Relaxed structures from a DFT study of Co on Mg's site in MgO (Fm-3m)

They can include metastable forms and reference structures, such as a clean host or a free molecule. Learned potentials proposed many of the starting structures, and made any amorphous part.

A periodic cell (CoMg79O80, charge -1, net moment 2 μB), relaxed in r2SCAN:
160
Lattice="4.2038 8.4076 -8.4076 8.4076 8.4076 4.2038 8.4076 -8.4076 4.2038" pbc="T T T"
O 8.406 4.204 -6.305
Mg 4.202 6.335 -6.334
O 6.304 6.305 -6.304
Mg 6.274 8.408 -6.334
O 8.417 8.408 -6.295
Co 12.61 0 -4.203
O 8.395 2.111 -4.204
Mg 10.537 2.073 -4.203
O 12.61 2.211 -4.203
Mg 4.2 4.207 -4.205
O 6.303 4.206 -4.203
Mg 8.409 4.2 -4.205
O 10.499 4.216 -4.203
Mg 12.61 4.221 -4.203
O 4.202 6.297 -4.191
Mg 6.299 6.31 -4.207
O 8.404 6.306 -4.203
Mg 10.504 6.306 -4.204
O 12.61 6.312 -4.203
O 6.312 8.408 -4.192
Mg 8.4 8.408 -4.207
O 10.509 8.408 -4.201
Mg 12.61 8.408 -4.203
O 8.404 10.51 -4.203
Mg 10.504 10.51 -4.204
O 12.61 10.503 -4.203
O 10.499 12.6 -4.203
Mg 12.61 12.594 -4.203
O 12.61 14.605 -4.203
Mg 6.304 0 -2.101
O 8.395 0 -2.093
Mg 10.537 0 -2.131
O 2.101 2.103 -2.101
Mg 4.198 2.098 -2.095
O 6.304 2.104 -2.101
Mg 8.411 2.098 -2.107
O 10.508 2.103 -2.101
Mg 12.61 2.073 -2.13
O 14.712 2.103 -2.101
O 4.202 4.202 -2.1
Mg 6.304 4.204 -2.101
O 8.406 4.202 -2.102
Mg 10.513 4.2 -2.105
O 12.61 4.216 -2.092
Mg 14.708 4.2 -2.105
O 16.814 4.204 -2.101
O 6.304 6.304 -2.101
Mg 8.406 6.302 -2.103
O 10.508 6.307 -2.103
Mg 12.609 6.306 -2.097
O 14.71 6.307 -2.101
Mg 16.818 6.309 -2.096
O 8.408 8.408 -2.105
Mg 10.51 8.408 -2.101
O 12.612 8.408 -2.102
Mg 14.712 8.408 -2.102
Mg 8.406 10.514 -2.103
O 10.508 10.508 -2.103
Mg 12.609 10.51 -2.097
O 14.71 10.508 -2.101
Mg 16.818 10.506 -2.096
Mg 10.513 12.616 -2.105
O 12.61 12.6 -2.092
Mg 14.708 12.616 -2.105
O 12.61 0 -1.993
O 10.508 -4.204 0.001
Mg 6.306 -2.106 0.001
O 8.407 -2.102 -0.001
Mg 10.513 -2.098 -0.003
O 2.209 0 0.002
Mg 4.219 0 0.002
O 6.309 0 0.003
Mg 8.411 0 -0.005
O 10.498 0 0.012
Mg 12.609 0 0.018
Mg 2.071 2.073 0.001
O 4.214 2.111 0.002
Mg 6.306 2.106 0.001
O 8.407 2.102 -0.001
Mg 10.513 2.098 -0.003
O 12.609 2.111 0.013
Mg 14.706 2.098 -0.004
Mg 4.2 4.201 0.003
O 6.305 4.206 0.001
Mg 8.408 4.207 0.003
O 10.508 4.204 0.001
Mg 12.608 4.201 -0.001
O 14.711 4.202 0.001
Mg 16.816 4.207 -0.001
Mg 6.31 6.31 0.006
O 8.407 6.297 -0.01
Mg 10.503 6.309 0.005
O 12.61 6.306 0.003
Mg 14.71 6.302 0.001
O 16.802 6.297 0
Mg 18.945 6.335 0.001
Mg 8.407 8.408 -0.016
O 10.518 8.408 -0.01
Mg 12.605 8.408 0.008
O 14.708 8.408 -0.001
Mg 16.797 8.408 0
O 18.808 8.408 0.001
Mg 10.503 10.506 0.005
O 12.61 10.51 0.003
Mg 14.71 10.514 0.001
O 8.407 8.408 1.995
Mg 6.309 -4.208 2.107
O 8.407 -4.192 2.094
Mg 10.504 -4.208 2.107
Mg 4.198 -2.098 2.098
O 6.306 -2.1 2.103
Mg 8.407 -2.102 2.099
O 10.508 -2.1 2.105
Mg 12.61 -2.106 2.105
Mg 6.304 0 2.104
O 8.404 0 2.104
Mg 10.507 0 2.103
O 12.608 0 2.107
Mg 14.712 0 2.103
Mg 4.198 2.098 2.098
O 6.306 2.101 2.103
Mg 8.407 2.102 2.099
O 10.508 2.101 2.105
Mg 12.61 2.106 2.105
O 14.712 2.104 2.103
Mg 6.309 4.208 2.107
O 8.407 4.192 2.094
Mg 10.504 4.208 2.107
O 12.61 4.206 2.104
Mg 14.712 4.204 2.103
O 16.814 4.206 2.102
O 6.304 6.305 2.103
Mg 8.406 6.335 2.132
O 10.508 6.305 2.103
Mg 12.605 6.31 2.109
O 14.712 6.304 2.103
Mg 16.818 6.31 2.097
O 18.916 6.305 2.103
Mg 10.479 8.408 2.133
O 12.621 8.408 2.096
O 10.517 -4.192 4.205
Mg 10.512 -2.102 4.206
O 12.612 -2.102 4.205
O 10.507 0 4.203
Mg 12.617 0 4.21
O 14.705 0 4.194
Mg 10.512 2.102 4.206
O 12.612 2.102 4.205
Mg 14.718 2.098 4.21
O 16.815 2.111 4.193
O 10.517 4.192 4.205
Mg 12.608 4.207 4.207
O 14.713 4.202 4.205
Mg 16.816 4.2 4.207
Mg 10.479 6.335 4.205
O 12.622 6.297 4.206
O 12.599 0 6.297
Mg 14.742 0 6.336
O 14.712 2.103 6.307
Mg 16.814 2.073 6.336

A periodic cell (CoMg79O80, charge +1), relaxed in HSEsol:
160
Lattice="4.1752 8.3503 -8.3503 8.3503 8.3503 4.1752 8.3503 -8.3503 4.1752" pbc="T T T"
O 8.349 4.175 -6.262
Mg 4.174 6.263 -6.262
O 6.256 6.268 -6.268
Mg 8.349 6.262 -6.262
Mg 6.261 8.35 -6.263
Mg 8.349 10.439 -6.262
Co 12.524 0 -4.174
O 12.524 1.959 -4.174
O 8.361 2.073 -4.173
Mg 10.437 2.088 -4.174
Mg 4.173 4.177 -4.175
O 6.26 4.175 -4.176
Mg 8.35 4.174 -4.175
O 10.452 4.163 -4.175
Mg 12.524 4.207 -4.174
O 4.175 6.278 -4.186
Mg 6.263 6.261 -4.176
O 8.349 6.262 -4.179
Mg 10.435 6.266 -4.176
O 12.524 6.267 -4.174
O 6.246 8.35 -4.188
Mg 8.348 8.35 -4.18
O 10.433 8.35 -4.18
Mg 12.524 8.35 -4.174
O 8.349 10.438 -4.179
Mg 10.435 10.435 -4.176
O 12.524 10.434 -4.174
O 10.451 12.538 -4.175
Mg 12.524 12.494 -4.174
O 12.524 14.741 -4.174
O 12.525 0 -2.215
Mg 6.261 0 -2.087
O 8.363 0 -2.102
Mg 10.438 0 -2.087
O 2.08 2.082 -2.081
Mg 4.172 2.09 -2.088
O 6.261 2.086 -2.087
Mg 8.351 2.09 -2.085
O 10.443 2.082 -2.092
Mg 12.524 2.088 -2.087
O 14.606 2.082 -2.093
O 4.172 4.176 -2.085
Mg 6.261 4.175 -2.087
O 8.351 4.176 -2.088
Mg 10.436 4.175 -2.086
O 12.524 4.163 -2.101
Mg 14.612 4.175 -2.085
O 16.699 4.175 -2.087
O 6.261 6.265 -2.087
Mg 8.348 6.261 -2.091
O 10.435 6.262 -2.087
Mg 12.522 6.266 -2.085
O 14.611 6.262 -2.085
Mg 16.7 6.262 -2.086
O 8.346 8.35 -2.094
Mg 10.436 8.35 -2.092
O 12.519 8.35 -2.083
Mg 14.607 8.35 -2.086
O 16.711 8.35 -2.069
Mg 8.348 10.44 -2.091
O 10.435 10.439 -2.087
Mg 12.522 10.435 -2.085
O 14.611 10.439 -2.085
Mg 16.7 10.439 -2.086
Mg 10.436 12.526 -2.086
O 12.524 12.538 -2.101
Mg 14.612 12.526 -2.085
O 10.437 -4.175 0.001
Mg 6.266 -2.089 0
O 8.354 -2.088 0.001
Mg 10.437 -2.089 0.001
O 1.958 0 0.001
Mg 4.206 0 0
O 6.269 0 -0.002
Mg 8.355 0 0
O 10.455 0 -0.011
Mg 12.525 0 0.033
Mg 2.086 2.088 0.001
O 4.162 2.073 0
Mg 6.266 2.089 0
O 8.354 2.088 0.001
Mg 10.437 2.089 0.001
O 12.525 2.073 -0.011
Mg 14.613 2.09 -0.001
Mg 4.173 4.174 0.002
O 6.263 4.175 0.003
Mg 8.35 4.177 0.002
O 10.437 4.175 0.001
Mg 12.524 4.174 0
O 14.611 4.176 -0.001
Mg 16.7 4.177 0
Mg 6.26 6.261 0.003
O 8.348 6.277 0.013
Mg 10.436 6.262 0.001
O 12.52 6.262 0.001
Mg 14.607 6.261 0.002
O 16.711 6.277 0.002
Mg 18.787 6.263 0.001
Mg 8.348 8.35 -0.03
O 10.419 8.35 0.013
Mg 12.519 8.35 0.002
O 14.604 8.35 0.005
Mg 16.668 8.35 0.002
O 18.915 8.35 0.001
Mg 10.436 10.439 0.001
O 12.52 10.438 0.001
Mg 14.607 10.44 0.002
Mg 6.261 -4.175 2.088
O 8.35 -4.187 2.103
Mg 10.438 -4.175 2.088
O 6.262 -2.088 2.087
Mg 8.351 -2.084 2.087
O 10.439 -2.088 2.089
Mg 12.525 -2.089 2.093
O 4.162 0 2.071
Mg 6.267 0 2.088
O 8.354 0 2.085
Mg 10.438 0 2.094
O 12.528 0 2.097
Mg 14.612 0 2.089
O 6.262 2.088 2.087
Mg 8.351 2.084 2.087
O 10.439 2.088 2.089
Mg 12.525 2.089 2.093
O 14.612 2.086 2.089
Mg 6.261 4.176 2.088
O 8.35 4.187 2.103
Mg 10.438 4.176 2.088
O 12.523 4.175 2.09
Mg 14.612 4.175 2.089
O 16.701 4.175 2.088
O 6.267 6.268 2.095
Mg 8.349 6.263 2.089
O 10.43 6.268 2.094
Mg 12.522 6.261 2.087
O 14.612 6.265 2.089
Mg 16.701 6.261 2.09
O 18.794 6.268 2.083
Mg 10.435 8.35 2.089
O 12.51 8.35 2.104
O 8.349 8.35 2.217
O 10.422 -4.187 4.177
Mg 10.438 -2.084 4.178
O 12.525 -2.088 4.181
O 10.44 0 4.182
Mg 12.526 0 4.182
O 14.627 0 4.19
Mg 10.438 2.084 4.178
O 12.525 2.088 4.181
Mg 14.61 2.09 4.178
O 16.699 2.073 4.188
O 10.422 4.187 4.177
Mg 12.523 4.177 4.177
O 14.613 4.176 4.178
Mg 16.7 4.174 4.177
Mg 10.436 6.263 4.176
O 12.512 6.278 4.175
Mg 14.612 0 6.265
O 14.618 2.082 6.27
Mg 16.699 2.088 6.264

A periodic cell (CoMg79O80, net moment 3 μB), relaxed in HSEsol:
160
Lattice="4.1752 8.3503 -8.3503 8.3503 8.3503 4.1752 8.3503 -8.3503 4.1752" pbc="T T T"
O 8.349 4.175 -6.262
Mg 4.176 6.264 -6.263
O 6.26 6.264 -6.263
Mg 8.349 6.263 -6.262
Mg 6.258 8.35 -6.265
O 8.35 8.35 -6.261
Mg 8.349 10.438 -6.262
Co 12.524 0 -4.174
O 8.348 2.088 -4.174
Mg 10.44 2.085 -4.174
O 12.524 2.107 -4.174
Mg 4.173 4.175 -4.174
O 6.261 4.176 -4.175
Mg 8.349 4.175 -4.175
O 10.436 4.176 -4.174
Mg 12.524 4.184 -4.174
O 4.174 6.262 -4.173
Mg 6.261 6.263 -4.174
O 8.348 6.263 -4.175
Mg 10.436 6.264 -4.174
O 12.524 6.265 -4.174
O 6.261 8.35 -4.173
Mg 8.348 8.35 -4.175
O 10.437 8.35 -4.174
Mg 12.524 8.35 -4.174
O 8.348 10.438 -4.175
Mg 10.436 10.437 -4.174
O 12.524 10.436 -4.174
O 10.436 12.524 -4.174
Mg 12.524 12.517 -4.174
O 12.524 14.594 -4.174
Mg 6.261 0 -2.087
O 8.348 0 -2.087
Mg 10.438 0.002 -2.088
O 12.524 0 -2.068
O 2.084 2.086 -2.084
Mg 4.173 2.087 -2.086
O 6.261 2.088 -2.087
Mg 8.349 2.088 -2.087
O 10.438 2.087 -2.088
Mg 12.524 2.085 -2.09
O 14.61 2.086 -2.088
O 4.173 4.175 -2.086
Mg 6.261 4.175 -2.087
O 8.349 4.175 -2.087
Mg 10.437 4.175 -2.087
O 12.524 4.176 -2.086
Mg 14.611 4.175 -2.087
O 16.699 4.175 -2.087
O 6.261 6.263 -2.087
Mg 8.349 6.262 -2.088
O 10.436 6.263 -2.087
Mg 12.524 6.264 -2.086
O 14.611 6.263 -2.086
Mg 16.699 6.263 -2.086
O 8.349 8.35 -2.088
Mg 10.437 8.35 -2.087
O 12.524 8.35 -2.086
Mg 14.611 8.35 -2.087
O 16.698 8.351 -2.087
Mg 8.349 10.439 -2.088
O 10.436 10.438 -2.087
Mg 12.524 10.437 -2.086
O 14.611 10.438 -2.086
Mg 16.7 10.438 -2.086
Mg 10.437 12.526 -2.087
O 12.524 12.524 -2.086
Mg 14.612 12.526 -2.087
O 10.437 -4.175 0.001
Mg 6.263 -2.089 0.001
O 8.35 -2.087 0
Mg 10.437 -2.087 0.001
O 2.105 0 0.001
Mg 4.182 0 0.001
O 6.263 0 0.001
Mg 8.35 0 0
O 10.436 0 0.002
Mg 12.524 0 0.01
Mg 2.085 2.087 0.003
O 4.175 2.088 0.001
Mg 6.263 2.089 0.001
O 8.35 2.088 0
Mg 10.437 2.088 0.001
O 12.524 2.088 0.002
Mg 14.611 2.087 0.001
Mg 4.174 4.175 0.001
O 6.262 4.176 0.001
Mg 8.349 4.176 0.001
O 10.437 4.175 0.001
Mg 12.524 4.175 0.001
O 14.611 4.175 0.001
Mg 16.699 4.175 0.001
Mg 6.262 6.263 0.001
O 8.349 6.262 0
Mg 10.436 6.263 0.001
O 12.523 6.263 0.002
Mg 14.611 6.262 0.001
O 16.698 6.262 0.001
Mg 18.788 6.264 -0.001
Mg 8.349 8.35 -0.007
O 10.437 8.35 0
Mg 12.523 8.35 0.002
O 14.61 8.35 0.001
Mg 16.691 8.351 0.001
O 18.768 8.35 0.001
Mg 10.436 10.438 0.001
O 12.523 10.438 0.002
Mg 14.611 10.439 0.001
Mg 6.262 -4.175 2.089
O 8.349 -4.174 2.088
Mg 10.436 -4.175 2.089
O 6.262 -2.087 2.088
Mg 8.349 -2.087 2.088
O 10.437 -2.087 2.089
Mg 12.524 -2.089 2.09
Mg 6.262 0 2.089
O 8.349 0 2.089
Mg 10.436 0 2.089
O 12.524 0 2.09
Mg 14.612 0 2.089
O 6.262 2.087 2.088
Mg 8.349 2.087 2.088
O 10.437 2.087 2.089
Mg 12.524 2.089 2.09
O 14.612 2.088 2.089
Mg 6.262 4.175 2.089
O 8.349 4.174 2.088
Mg 10.436 4.175 2.089
O 12.524 4.176 2.089
Mg 14.612 4.175 2.089
O 16.7 4.176 2.088
O 6.263 6.264 2.09
Mg 8.349 6.266 2.092
O 10.435 6.264 2.09
Mg 12.524 6.263 2.089
O 14.612 6.263 2.089
Mg 16.7 6.263 2.088
O 18.789 6.265 2.087
Mg 10.435 8.349 2.09
O 8.349 8.351 2.07
O 12.525 8.35 2.089
O 10.437 -4.174 4.176
Mg 10.438 -2.087 4.176
O 12.525 -2.087 4.177
O 10.437 0 4.176
Mg 12.525 0 4.177
O 14.612 0 4.175
Mg 10.438 2.087 4.177
O 12.525 2.088 4.177
Mg 14.612 2.087 4.177
O 16.699 2.088 4.175
O 10.437 4.174 4.176
Mg 12.524 4.176 4.177
O 14.612 4.175 4.177
Mg 16.7 4.175 4.176
Mg 10.434 6.266 4.176
O 12.525 6.262 4.176
Mg 14.615 0 6.267
O 14.613 2.086 6.266
Mg 16.698 2.087 6.265

A periodic cell (CoMg79O80, charge -1, net moment 2 μB), relaxed in HSEsol:
160
Lattice="4.1752 8.3503 -8.3503 8.3503 8.3503 4.1752 8.3503 -8.3503 4.1752" pbc="T T T"
O 8.349 4.175 -6.262
Mg 4.174 6.292 -6.291
O 6.262 6.262 -6.261
Mg 6.232 8.35 -6.291
O 8.359 8.35 -6.252
Co 12.524 0 -4.174
O 8.338 2.096 -4.175
Mg 10.466 2.059 -4.174
O 12.524 2.192 -4.174
Mg 4.172 4.179 -4.176
O 6.261 4.177 -4.174
Mg 8.351 4.172 -4.176
O 10.428 4.186 -4.174
Mg 12.524 4.191 -4.174
O 4.173 6.254 -4.163
Mg 6.256 6.267 -4.179
O 8.347 6.263 -4.174
Mg 10.432 6.263 -4.175
O 12.524 6.269 -4.174
O 6.269 8.35 -4.163
Mg 8.343 8.35 -4.179
O 10.438 8.35 -4.172
Mg 12.524 8.35 -4.174
O 8.347 10.438 -4.174
Mg 10.432 10.438 -4.175
O 12.524 10.432 -4.174
O 10.428 12.515 -4.174
Mg 12.524 12.51 -4.174
O 12.524 14.509 -4.174
Mg 6.261 0 -2.087
O 8.338 0 -2.079
Mg 10.466 0 -2.116
O 2.087 2.088 -2.087
Mg 4.169 2.084 -2.081
O 6.261 2.089 -2.086
Mg 8.354 2.084 -2.092
O 10.436 2.088 -2.086
Mg 12.524 2.059 -2.116
O 14.612 2.088 -2.086
O 4.174 4.173 -2.086
Mg 6.261 4.175 -2.087
O 8.349 4.173 -2.087
Mg 10.441 4.171 -2.091
O 12.524 4.186 -2.078
Mg 14.608 4.171 -2.091
O 16.699 4.175 -2.086
O 6.261 6.261 -2.086
Mg 8.349 6.259 -2.088
O 10.437 6.264 -2.088
Mg 12.523 6.263 -2.082
O 14.61 6.264 -2.087
Mg 16.704 6.266 -2.082
O 8.351 8.35 -2.091
Mg 10.438 8.35 -2.087
O 12.526 8.35 -2.088
Mg 14.612 8.35 -2.088
Mg 8.349 10.442 -2.088
O 10.437 10.437 -2.088
Mg 12.523 10.438 -2.082
O 14.61 10.437 -2.087
Mg 16.704 10.435 -2.082
Mg 10.441 12.53 -2.091
O 12.524 12.515 -2.078
Mg 14.608 12.53 -2.091
O 12.524 0 -1.982
O 10.437 -4.175 0.001
Mg 6.263 -2.091 0.001
O 8.349 -2.087 -0.001
Mg 10.442 -2.084 -0.003
O 2.19 0 0.002
Mg 4.19 0 0.002
O 6.266 0 0.003
Mg 8.354 0 -0.005
O 10.427 0 0.011
Mg 12.523 0 0.017
Mg 2.057 2.059 0.001
O 4.185 2.096 0.002
Mg 6.263 2.092 0.001
O 8.349 2.088 -0.001
Mg 10.442 2.084 -0.003
O 12.523 2.096 0.012
Mg 14.606 2.084 -0.004
Mg 4.171 4.172 0.003
O 6.262 4.177 0.001
Mg 8.351 4.179 0.003
O 10.437 4.175 0.001
Mg 12.522 4.172 -0.001
O 14.611 4.173 0.001
Mg 16.702 4.179 -0.001
Mg 6.267 6.267 0.006
O 8.35 6.254 -0.01
Mg 10.432 6.266 0.005
O 12.524 6.263 0.003
Mg 14.61 6.259 0.001
O 16.688 6.254 0
Mg 18.816 6.292 0.001
Mg 8.35 8.35 -0.014
O 10.446 8.35 -0.009
Mg 12.52 8.35 0.007
O 14.608 8.351 -0.001
Mg 16.684 8.35 0
O 18.683 8.35 0.001
Mg 10.432 10.435 0.005
O 12.524 10.438 0.003
Mg 14.61 10.442 0.001
O 8.349 8.351 1.985
Mg 6.266 -4.179 2.093
O 8.349 -4.164 2.08
Mg 10.432 -4.179 2.093
Mg 4.169 -2.084 2.084
O 6.263 -2.086 2.089
Mg 8.35 -2.087 2.084
O 10.436 -2.086 2.09
Mg 12.525 -2.091 2.091
Mg 6.261 0 2.09
O 8.347 0 2.09
Mg 10.435 0 2.089
O 12.522 0 2.093
Mg 14.612 0 2.089
Mg 4.169 2.084 2.084
O 6.263 2.086 2.089
Mg 8.35 2.088 2.084
O 10.436 2.086 2.09
Mg 12.525 2.092 2.091
O 14.612 2.089 2.089
Mg 6.266 4.179 2.093
O 8.349 4.164 2.08
Mg 10.432 4.179 2.093
O 12.524 4.177 2.089
Mg 14.612 4.175 2.089
O 16.699 4.177 2.088
O 6.261 6.262 2.088
Mg 8.349 6.292 2.118
O 10.437 6.262 2.089
Mg 12.519 6.267 2.094
O 14.612 6.261 2.089
Mg 16.704 6.267 2.083
O 18.787 6.262 2.089
Mg 10.408 8.351 2.118
O 12.535 8.35 2.082
O 10.445 -4.164 4.177
Mg 10.441 -2.087 4.177
O 12.526 -2.087 4.177
O 10.435 0 4.174
Mg 12.531 0 4.181
O 14.605 0 4.166
Mg 10.441 2.088 4.177
O 12.526 2.088 4.177
Mg 14.617 2.084 4.181
O 16.7 2.096 4.165
O 10.445 4.164 4.177
Mg 12.522 4.179 4.178
O 14.613 4.173 4.176
Mg 16.701 4.172 4.179
Mg 10.407 6.292 4.176
O 12.535 6.254 4.177
O 12.514 0 6.254
Mg 14.641 0 6.293
O 14.612 2.088 6.264
Mg 16.7 2.059 6.293
